Relaxed surfaces of SrAg2O4 (P42/mmc)

Miller indices refer to the conventional cell with roughly a = 6.1 Å, c = 5.8 Å. A slab's termination, or an adsorbate's site, needn't be the most stable one. Unless it was free, the lattice is the bulk crystal's, which may come from another functional.

A (101) slab (12 Ag, 24 O and 6 Sr atoms), relaxed in r2SCAN:
42
Lattice="6.3098 0 0 0 8.4623 0 0 0 28.0136" pbc="T T F"
O 1.322 3.92 7.752
O 4.987 3.92 7.752
Ag 0 2.482 8.221
Ag 0 5.01 8.806
O 1.311 1.668 9.594
O 4.999 1.668 9.594
Sr 3.155 3.595 9.552
O 1.476 5.858 9.874
O 4.833 5.857 9.874
Sr 0 7.987 9.941
Ag 0 2.675 10.817
O 1.46 3.641 11.776
O 4.85 3.641 11.776
Ag 1.386 5.644 11.872
Ag 4.924 5.644 11.872
O 1.424 7.658 12.018
O 4.886 7.658 12.018
Ag 0 0.09 13.126
O 1.426 5.497 13.88
O 4.884 5.496 13.88
Sr 0 3.284 14.007
Sr 3.155 7.515 14.007
O 1.426 1.071 14.134
O 4.884 1.071 14.134
Ag 0 6.478 14.887
O 1.424 7.371 15.996
O 4.886 7.371 15.995
Ag 1.386 0.923 16.142
Ag 4.924 0.923 16.142
O 1.46 2.927 16.237
O 4.85 2.927 16.237
Ag 0 3.892 17.197
O 1.477 0.71 18.14
O 4.833 0.71 18.14
Sr 0 7.043 18.073
O 1.311 4.9 18.42
O 4.999 4.9 18.42
Sr 3.155 2.973 18.461
Ag 0 1.557 19.208
Ag 0 4.085 19.793
O 1.323 2.648 20.261
O 4.987 2.648 20.261

A (112) slab (20 Ag, 40 O and 10 Sr atoms), relaxed in r2SCAN:
70
Lattice="8.9234 0 0 0 10.5557 0 0 0 27.0894" pbc="T T F"
O 4.501 0.059 7.732
O 8.884 5.337 7.732
Ag 8.911 3.395 8.279
Ag 4.474 8.673 8.279
O 6.993 3.764 8.744
O 6.392 9.042 8.744
Sr 2.345 0.895 8.823
O 1.994 3.492 8.751
Sr 2.117 6.173 8.823
O 2.468 8.77 8.751
Ag 5.56 0.178 9.452
Ag 7.825 5.456 9.452
O 0.136 1.958 9.739
O 4.326 7.236 9.739
O 4.454 1.74 10.066
O 0.008 7.017 10.066
Ag 1.106 3.543 10.614
Ag 3.356 8.821 10.614
Sr 6.758 2.631 11.082
Sr 6.627 7.909 11.082
O 6.543 0.01 11.194
O 2.026 5.247 11.166
O 6.843 5.288 11.194
O 2.436 10.525 11.166
Ag 3.515 1.558 11.833
Ag 0.946 6.836 11.833
O 8.914 3.537 12.279
O 4.471 8.815 12.279
O 4.48 3.196 12.454
O 8.905 8.474 12.454
Ag 7.937 5.21 12.878
Ag 5.448 10.488 12.878
O 2.471 1.5 13.545
O 6.498 1.5 13.545
Sr 2.231 4.139 13.545
O 1.991 6.777 13.545
O 6.887 6.777 13.545
Sr 2.231 9.416 13.545
Ag 5.448 3.067 14.211
Ag 7.937 8.345 14.211
O 8.905 5.081 14.635
O 4.48 10.359 14.635
O 4.471 4.74 14.81
O 8.914 10.018 14.81
Ag 3.515 1.441 15.257
Ag 0.946 6.719 15.257
O 2.436 3.03 15.923
O 6.543 2.989 15.895
O 2.026 8.308 15.923
O 6.843 8.267 15.895
Sr 6.758 0.368 16.008
Sr 6.627 5.646 16.008
Ag 3.356 4.734 16.475
Ag 1.106 10.012 16.475
O 4.454 1.26 17.023
O 0.008 6.537 17.023
O 0.136 1.041 17.35
O 4.326 6.319 17.35
Ag 5.56 2.821 17.637
Ag 7.825 8.099 17.637
Sr 2.345 2.104 18.266
O 6.392 4.513 18.346
O 2.468 4.785 18.338
Sr 2.117 7.382 18.266
O 6.993 9.791 18.346
O 1.994 10.063 18.338
Ag 4.474 4.882 18.811
Ag 8.911 10.159 18.811
O 4.501 2.94 19.357
O 8.884 8.218 19.357
